Relaxed structures from a DFT study of Ca on Sn's site in Zn2SnO4 (P4122)

They can include metastable forms and reference structures, such as a clean host or a free molecule. Learned potentials proposed many of the starting structures, and made any amorphous part.

A periodic cell (CaO64Sn15Zn32, charge +1, net moment 1 μB), relaxed in DD-RSH-CAM:
112
Lattice="6.133 6.133 -8.6148 6.133 -6.133 -8.6148 -6.133 6.133 -8.6148" pbc="T T T"
Zn 4.785 6.153 -23.725
O 4.537 3.214 -21.656
O 4.57 6.048 -21.626
Zn 6.133 4.741 -21.531
O 7.716 3.186 -21.423
Zn 4.594 7.651 -20.488
O 2.947 4.542 -19.504
O 6.233 4.572 -19.451
Sn 7.563 3.069 -19.385
O 6.166 1.597 -19.266
O 9.032 1.588 -19.272
O 2.953 7.742 -19.282
Zn 4.626 4.603 -18.303
O 1.357 3.053 -17.401
O 7.654 0.155 -17.252
O 7.773 2.984 -17.33
O 1.563 6.205 -17.304
O 1.595 8.986 -17.344
O 10.742 0.155 -17.21
Sn 9.198 1.457 -17.231
Ca 3.065 1.725 -17.231
O 4.567 6.205 -17.158
Sn 3.065 7.515 -17.231
Zn 6.251 1.676 -17.139
O 4.773 3.053 -17.061
Zn 1.504 4.603 -16.158
Zn 1.572 10.297 -15.917
O -0.036 1.597 -15.196
O 9.364 1.588 -15.19
O 3.177 7.742 -15.18
O 5.957 -1.495 -15.074
O 6.06 1.573 -15.116
Sn -1.433 3.068 -15.077
Zn 4.743 6.137 -15.061
Zn -1.392 6.152 -15.081
O -0.082 7.744 -15.132
Sn -1.475 9.209 -15.082
O 9.333 -1.567 -14.997
O 3.32 1.575 -15.009
Sn 4.696 3.097 -15.027
O 3.183 4.542 -14.957
O -0.103 4.573 -15.011
O 6.06 4.58 -14.983
O -0.084 10.677 -15.037
O 3.196 -1.629 -14.883
Zn 4.7 0.106 -14.832
Zn 1.603 1.548 -13.987
Zn 7.716 1.55 -13.997
Zn 1.536 7.651 -13.974
O 4.549 -2.937 -13.008
O -1.586 3.186 -13.039
O 4.568 3.25 -12.97
O -1.589 6.034 -12.988
O 4.539 6.058 -12.966
O 7.695 -2.883 -12.877
Sn 3.07 -1.471 -12.855
Zn 6.145 -1.395 -12.927
Sn 9.207 -1.436 -12.942
O 1.586 -0.099 -12.859
O 4.557 -0.105 -12.857
O 7.724 -0.075 -12.881
Zn -0.003 4.741 -12.931
Sn 3.056 4.697 -12.905
Zn 6.118 4.738 -12.92
O 1.593 3.214 -12.806
O 7.713 3.196 -12.839
O 1.56 6.048 -12.836
Zn -1.606 7.681 -11.86
Zn 4.547 7.682 -11.85
Zn 4.58 1.583 -11.816
O -3.199 4.505 -10.964
O 6.203 -1.553 -10.864
O 2.93 4.566 -10.85
Sn 7.567 -3.036 -10.821
O 2.916 -1.601 -10.84
Zn 1.389 0.019 -10.766
Zn 7.52 0.004 -10.786
Sn 1.472 3.076 -10.765
Sn 7.585 3.074 -10.788
O 0.081 4.544 -10.81
O 6.306 4.638 -10.773
O -3.323 7.708 -10.839
O 6.203 -4.56 -10.731
O 0.079 1.61 -10.714
O 2.927 1.603 -10.658
O 6.229 1.602 -10.726
Zn 1.344 6.153 -10.737
Zn -1.575 4.164 -9.93
Zn 4.589 -1.501 -9.707
Zn 4.615 4.621 -9.698
Zn 6.012 -4.457 -8.708
O 1.578 0.117 -8.664
O 1.588 2.959 -8.713
O -2.425 5.674 -8.662
O 4.552 0.117 -8.568
Zn 0.002 1.395 -8.602
Zn 6.128 1.395 -8.63
Sn 3.065 1.476 -8.616
O -3.709 5.673 -8.569
O 4.489 -3.148 -8.517
O -1.598 2.853 -8.503
O 4.542 2.959 -8.519
Zn 1.541 -1.501 -7.526
Zn 1.515 4.621 -7.534
O 3.203 1.603 -6.574
O -0.099 1.602 -6.506
O 3.214 -1.601 -6.392
Sn -1.455 3.074 -6.444
Zn 1.551 1.583 -5.416
Sn 3.06 -1.471 -4.377
O 1.573 -0.105 -4.376
Zn 1.429 0.106 -2.401

A periodic cell (CaO64Sn15Zn32), relaxed in DD-RSH-CAM:
112
Lattice="6.133 6.133 -8.6148 6.133 -6.133 -8.6148 -6.133 6.133 -8.6148" pbc="T T T"
Zn 4.786 6.149 -23.724
O 4.554 3.224 -21.668
O 4.577 6.053 -21.625
Zn 6.143 4.739 -21.544
O 7.718 3.184 -21.412
Zn 4.586 7.668 -20.475
O 2.851 1.614 -19.474
O 2.945 4.547 -19.518
Sn 7.569 3.069 -19.38
O 6.232 4.569 -19.448
O 6.175 1.596 -19.268
O 9.042 1.591 -19.269
O 2.941 7.709 -19.287
Zn 4.616 4.597 -18.301
O 1.357 3.065 -17.411
O 1.589 8.989 -17.353
O 7.654 0.15 -17.252
O 7.768 2.976 -17.327
O 1.569 6.209 -17.298
O 10.741 0.15 -17.21
Sn 9.198 1.452 -17.231
Ca 3.064 1.698 -17.231
O 4.561 6.208 -17.164
Sn 3.066 7.536 -17.231
Zn 6.225 1.662 -17.146
O 4.772 3.065 -17.049
Zn 1.512 4.598 -16.162
Zn 1.607 10.504 -16.056
O -0.044 1.596 -15.193
O 9.354 1.591 -15.193
O 3.189 7.709 -15.175
O 5.959 -1.523 -15.08
O 6.024 1.538 -15.131
Sn -1.438 3.068 -15.082
Zn 4.735 6.124 -15.062
Zn -1.391 6.151 -15.077
O -0.086 7.731 -15.13
Sn -1.452 9.216 -15.094
O -0.069 10.686 -15.059
O 9.341 -1.568 -15.008
Zn 4.569 0.034 -15.014
O 3.279 1.614 -14.988
Sn 4.692 3.082 -15.015
O -0.103 4.57 -15.014
O 6.06 4.572 -14.963
O 3.186 -1.666 -14.871
O 3.184 4.549 -14.947
Zn 7.681 1.539 -14.015
Zn 1.591 1.554 -13.978
Zn 1.544 7.667 -13.986
O 4.554 -2.953 -13.001
Zn 6.139 -1.364 -12.965
Sn 9.216 -1.433 -12.952
O -1.588 3.185 -13.05
O 4.559 3.254 -12.96
O -1.591 6.027 -12.988
O 4.535 6.054 -12.951
O 7.705 -2.878 -12.885
Sn 3.078 -1.477 -12.861
O 1.588 -0.105 -12.86
O 4.545 -0.103 -12.925
O 7.729 -0.08 -12.896
Zn -0.012 4.739 -12.917
Sn 3.05 4.7 -12.9
Zn 6.124 4.769 -12.882
O 1.577 3.225 -12.792
O 7.708 3.179 -12.847
O 1.555 6.052 -12.837
Zn -1.593 7.685 -11.869
Zn 4.573 1.56 -11.847
Zn 4.582 7.673 -11.833
O -3.188 4.468 -10.974
O 6.204 -1.561 -10.884
Sn 7.569 -3.054 -10.829
O 2.924 -1.6 -10.841
Zn 1.388 0.017 -10.77
Zn 7.528 -0.008 -10.785
Sn 1.447 3.082 -10.752
Sn 7.588 3.051 -10.795
O 0.066 4.553 -10.789
O 2.921 4.564 -10.843
O 6.303 4.61 -10.767
O 6.238 -4.596 -10.716
O 0.083 1.596 -10.716
O 2.92 1.607 -10.659
O 6.22 1.581 -10.736
Zn 1.344 6.149 -10.738
Zn -1.609 4.372 -9.789
Zn 4.604 -1.508 -9.709
Zn 4.619 4.613 -9.702
Zn 6.037 -4.471 -8.701
O 1.577 0.114 -8.661
O 1.59 2.95 -8.709
O -3.796 5.744 -8.665
O 4.553 0.114 -8.572
Zn -0.007 1.399 -8.604
Zn 6.136 1.399 -8.628
Sn 3.065 1.47 -8.615
O -2.337 5.745 -8.565
O 4.495 -3.157 -8.52
O -1.592 2.856 -8.494
O 4.541 2.951 -8.524
Zn 1.526 -1.507 -7.523
Zn 1.509 4.613 -7.532
O 3.21 1.607 -6.572
O -0.09 1.581 -6.496
O 3.207 -1.6 -6.39
Sn -1.456 3.049 -6.438
Zn 1.556 1.562 -5.385
Sn 3.05 -1.478 -4.369
O 1.584 -0.102 -4.307
Zn 1.561 0.034 -2.218

A periodic cell (CaO64Sn15Zn32, charge -1, net moment 1 μB), relaxed in DD-RSH-CAM:
112
Lattice="6.133 6.133 -8.6148 6.133 -6.133 -8.6148 -6.133 6.133 -8.6148" pbc="T T T"
Zn 4.756 6.144 -23.707
O 4.529 3.208 -21.65
O 4.556 6.048 -21.597
Zn 6.126 4.736 -21.526
O 7.723 3.197 -21.436
O 2.941 4.55 -19.493
O 6.211 1.576 -19.366
Sn 7.57 3.061 -19.385
O 6.231 4.561 -19.447
O 9.053 1.592 -19.282
O 2.941 7.738 -19.28
Zn 4.611 4.562 -18.282
O 1.415 2.992 -17.383
O 7.729 0.088 -17.289
Ca 3.104 1.439 -17.266
O 7.742 2.937 -17.344
O 1.575 6.22 -17.291
O 1.594 9.025 -17.328
O 10.698 0.124 -17.189
Zn 6.089 1.385 -17.231
Sn 9.188 1.459 -17.229
O 4.567 6.221 -17.182
Sn 3.075 7.555 -17.236
O 4.709 -0.048 -17.129
O 4.705 3.007 -17.102
Zn 1.536 4.555 -16.185
Zn 7.661 4.573 -16.152
Zn 1.523 10.52 -16.039
O 9.353 1.59 -15.18
O 3.19 7.721 -15.186
Zn 4.723 0.023 -15.107
O -0.071 1.586 -15.135
O 6.083 1.583 -15.095
Sn 4.686 3.047 -15.085
Sn -1.44 3.064 -15.076
Zn -1.393 6.13 -15.086
Zn 4.742 6.114 -15.08
O -0.095 7.723 -15.131
Sn -1.478 9.196 -15.075
O 9.328 -1.583 -14.98
O 3.273 1.581 -15.02
O 3.199 4.546 -14.976
O -0.093 4.559 -15.023
O 6.05 4.558 -15.004
O -0.114 10.667 -15.001
Zn 1.604 1.552 -14.003
Zn 7.693 1.557 -13.996
Zn 1.544 7.669 -13.991
O 4.514 -2.946 -13.034
O 4.56 -0.109 -12.954
O -1.585 3.192 -13.03
O 4.576 3.239 -13.001
O -1.573 6.033 -12.995
O 4.552 6.049 -12.973
O 7.701 -2.893 -12.853
Sn 3.069 -1.451 -12.914
Zn 6.14 -1.386 -12.939
Sn 9.197 -1.443 -12.925
O 1.576 -0.099 -12.87
O 7.729 -0.069 -12.868
Sn -3.053 4.671 -12.939
Zn 0.012 4.734 -12.928
Sn 3.075 4.681 -12.931
Zn 6.128 4.721 -12.936
O 1.586 6.041 -12.873
O 1.605 3.206 -12.816
O 7.74 3.205 -12.807
Zn 4.599 1.555 -11.879
Zn -1.592 7.679 -11.858
Zn 4.561 7.681 -11.856
Zn -1.539 1.544 -11.847
O 2.927 -1.598 -10.87
O 6.212 -1.556 -10.857
O 2.949 4.54 -10.873
O -3.183 4.555 -10.887
O -3.303 7.708 -10.871
O 6.196 -4.55 -10.75
Sn 7.581 -3.053 -10.784
Zn 1.402 -0.002 -10.773
Zn 7.527 0.007 -10.779
Sn 1.467 3.066 -10.776
Sn 7.605 3.093 -10.76
O 0.108 4.54 -10.844
O 6.274 4.61 -10.78
Zn 1.384 6.134 -10.765
O 0.102 1.58 -10.724
O 2.943 1.594 -10.671
O 6.234 1.609 -10.728
Zn 4.595 -1.54 -9.712
Zn -1.503 4.577 -9.672
Zn 4.596 4.615 -9.693
Zn 6.094 -4.6 -8.657
O 1.585 0.092 -8.667
O 1.596 2.934 -8.725
O -4.786 5.987 -8.666
O 4.558 0.098 -8.575
Zn 0.004 1.398 -8.617
Zn 6.134 1.395 -8.627
Sn 3.07 1.454 -8.624
O 4.513 -3.178 -8.513
O -1.592 2.9 -8.508
O 4.539 2.943 -8.514
Zn 1.518 4.602 -7.538
O 3.196 1.59 -6.576
O -0.095 1.572 -6.514
Sn -1.451 3.058 -6.461
O 3.208 -1.605 -6.368
O -0.09 4.532 -6.385
O -2.959 4.503 -6.349
Zn 1.54 1.573 -5.391
O 1.577 -0.115 -4.342
Zn 1.432 0.086 -2.316

A periodic cell (CaO64Sn15Zn32, charge -2), relaxed in DD-RSH-CAM:
112
Lattice="6.133 6.133 -8.6148 6.133 -6.133 -8.6148 -6.133 6.133 -8.6148" pbc="T T T"
Zn 4.749 6.141 -23.704
O 4.535 3.209 -21.649
O 4.551 6.048 -21.59
Zn 6.127 4.739 -21.539
O 7.718 3.199 -21.436
O 2.936 4.552 -19.49
O 6.215 1.585 -19.367
Sn 7.571 3.07 -19.385
O 6.227 4.567 -19.447
O 9.049 1.598 -19.286
O 2.94 7.722 -19.281
Zn 4.596 4.556 -18.278
O 1.415 3.013 -17.37
O 7.729 0.103 -17.29
O 7.747 2.951 -17.344
O 1.573 6.228 -17.283
O 1.585 9.036 -17.34
O 10.669 0.102 -17.175
Zn 0.05 1.4 -17.233
Ca 3.066 1.382 -17.232
Zn 6.081 1.399 -17.231
Sn 9.199 1.468 -17.232
O 4.559 6.228 -17.181
Sn 3.066 7.573 -17.233
O 4.744 -0.053 -17.119
O 4.717 3.013 -17.096
Zn 1.536 4.556 -16.186
Zn 1.513 10.72 -16.181
Zn 7.66 4.576 -16.142
O 9.349 1.597 -15.179
O 3.192 7.721 -15.184
Zn 4.727 0.025 -15.104
O -0.083 1.585 -15.098
O 6.09 1.588 -15.089
Sn 4.69 3.05 -15.086
Sn -1.44 3.069 -15.081
Zn -1.402 6.132 -15.077
Zn 4.734 6.123 -15.079
O -0.101 7.717 -15.128
Sn -1.466 9.205 -15.075
O 9.324 -1.587 -14.976
O 3.29 1.585 -14.988
O -0.095 4.567 -15.019
O 3.197 4.551 -14.973
O 6.05 4.57 -14.993
O -0.108 10.678 -15.008
Zn 1.604 1.551 -14.01
Zn 7.7 1.553 -13.997
Zn 1.544 7.683 -14
O 4.511 -2.943 -13.034
O -1.587 3.199 -13.03
O 4.564 3.239 -13.005
O -1.575 6.038 -12.985
O 4.537 6.057 -12.98
Sn 3.063 -1.451 -12.93
Sn 9.196 -1.45 -12.919
Zn 6.138 -1.393 -12.929
O 1.574 -0.095 -12.864
O 4.56 -0.11 -12.949
O 7.728 -0.075 -12.87
Sn -3.064 4.683 -12.92
Zn 0.005 4.739 -12.926
Sn 3.067 4.683 -12.928
Zn 6.127 4.739 -12.921
O 1.58 6.049 -12.875
O 7.699 -2.894 -12.846
O 1.597 3.208 -12.816
O 7.753 3.19 -12.816
Zn -1.545 1.55 -11.85
Zn 4.596 1.559 -11.882
Zn 4.565 7.686 -11.854
Zn -1.606 7.684 -11.84
O 2.929 -1.592 -10.877
O 6.215 -1.562 -10.857
O -3.175 4.516 -10.878
O 2.941 4.546 -10.873
O 6.215 4.53 -10.858
O -3.292 7.718 -10.862
O 6.175 -4.545 -10.762
Sn 7.576 -3.081 -10.765
Zn 1.401 -0.001 -10.773
Zn 7.531 -0.01 -10.771
Sn 1.465 3.073 -10.775
Sn 7.593 3.072 -10.772
O 0.106 4.545 -10.842
Zn 1.383 6.141 -10.761
O 0.1 1.584 -10.723
O 2.937 1.597 -10.666
O 6.228 1.58 -10.731
Zn 4.605 -1.557 -9.708
Zn -1.514 4.586 -9.67
Zn 4.616 4.617 -9.697
O 1.579 0.096 -8.663
O 1.594 2.941 -8.722
O -4.745 6.081 -8.731
O 4.553 0.096 -8.572
Zn -0.003 1.401 -8.611
Zn 6.135 1.401 -8.624
Sn 3.066 1.457 -8.617
O 4.518 -3.181 -8.507
O -1.586 2.902 -8.51
O 4.538 2.94 -8.514
Zn 1.517 4.618 -7.538
O 3.195 1.596 -6.569
O -0.096 1.58 -6.504
Sn -1.461 3.071 -6.463
O 3.203 -1.593 -6.358
O -2.959 4.516 -6.358
O -0.083 4.531 -6.378
Zn 1.536 1.559 -5.353
O 1.571 -0.11 -4.286
Zn 1.404 0.025 -2.132

A periodic cell (CaO64Sn15Zn32, charge -1, net moment 1 μB), relaxed in DD-RSH-CAM:
112
Lattice="6.133 6.133 -8.6148 6.133 -6.133 -8.6148 -6.133 6.133 -8.6148" pbc="T T T"
Zn 4.747 6.139 -23.701
O 4.526 3.21 -21.652
O 4.543 6.046 -21.595
Zn 6.119 4.739 -21.538
O 7.717 3.195 -21.437
Zn 4.587 7.674 -20.477
O 2.935 4.548 -19.49
Sn 7.574 3.069 -19.392
O 6.224 4.561 -19.445
O 6.201 1.586 -19.333
O 9.047 1.597 -19.286
O 2.94 7.722 -19.285
Zn 4.597 4.559 -18.281
O 1.428 3.008 -17.364
O 7.699 0.124 -17.28
O 7.756 2.96 -17.342
O 1.565 6.224 -17.285
O 1.588 9.035 -17.344
O 10.671 0.093 -17.178
Zn 0.046 1.388 -17.234
Ca 3.029 1.44 -17.202
Zn 6.176 1.537 -17.194
Sn 9.213 1.463 -17.238
O 4.554 6.225 -17.176
Sn 3.055 7.562 -17.236
O 4.717 2.992 -17.088
Zn 1.522 4.564 -16.186
Zn 1.498 10.713 -16.18
O 9.346 1.594 -15.184
O 3.192 7.737 -15.189
O 5.991 -1.519 -15.084
O -0.079 1.581 -15.102
O 6.072 1.588 -15.104
Sn -1.439 3.064 -15.085
Sn 4.687 3.084 -15.071
Zn -1.403 6.133 -15.081
Zn 4.737 6.14 -15.073
O -0.104 7.716 -15.129
Sn -1.469 9.203 -15.077
O 3.179 -1.581 -14.972
O 9.317 -1.591 -14.975
O 3.304 1.581 -14.984
O -0.099 4.564 -15.02
O 3.189 4.551 -14.971
O 6.055 4.58 -14.994
O -0.112 10.678 -15.008
Zn 4.703 0.089 -14.926
Zn 1.593 1.549 -13.998
Zn 7.704 1.55 -13.997
Zn 1.538 7.682 -14.008
O 4.526 -2.923 -13.045
O -1.591 3.201 -13.034
O 4.561 3.244 -13
O -1.578 6.036 -12.984
O 4.538 6.07 -12.984
O 7.683 -2.892 -12.852
Sn 3.051 -1.455 -12.919
Zn 6.131 -1.41 -12.913
Sn 9.187 -1.45 -12.92
O 1.569 -0.094 -12.858
O 4.554 -0.112 -12.897
O 7.71 -0.083 -12.88
Zn 0.006 4.74 -12.942
Sn 3.068 4.699 -12.927
Zn 6.124 4.751 -12.913
O 1.574 6.053 -12.872
O 1.605 3.211 -12.815
O 7.749 3.188 -12.818
Zn -1.605 7.688 -11.854
Zn 4.593 1.575 -11.849
O 2.926 -1.599 -10.872
O -3.174 4.512 -10.887
O 0.114 4.54 -10.851
O 6.222 4.533 -10.853
O 2.936 4.551 -10.874
O 6.184 -4.545 -10.758
Sn 7.581 -3.082 -10.766
O 6.214 -1.572 -10.848
Zn 1.393 -0.002 -10.768
Zn 7.524 -0.017 -10.772
Sn 1.475 3.066 -10.774
Sn 7.589 3.065 -10.774
Zn 1.38 6.147 -10.762
O -3.273 7.713 -10.834
O 0.094 1.591 -10.724
O 2.935 1.594 -10.664
O 6.23 1.577 -10.726
Zn -1.524 4.393 -9.81
Zn 4.604 -1.554 -9.7
Zn 4.613 4.606 -9.699
O 1.574 0.101 -8.664
O 1.594 2.945 -8.724
O -4.71 6.087 -8.725
O 4.546 0.096 -8.572
Zn -0.003 1.397 -8.613
Zn 6.128 1.401 -8.621
Sn 3.062 1.459 -8.614
O -1.346 5.991 -8.562
O 4.525 -3.19 -8.511
O -1.593 2.897 -8.522
O 4.536 2.937 -8.513
Zn 1.538 -1.538 -7.526
Zn 1.54 4.615 -7.545
O 3.19 1.596 -6.568
O -0.104 1.612 -6.511
Sn -1.476 3.094 -6.476
O 3.204 -1.595 -6.364
Zn 1.533 1.559 -5.361
Sn 3.062 -1.449 -4.319
O 1.572 -0.105 -4.283
Zn -1.56 1.561 -3.24
Zn 1.405 0.025 -2.131
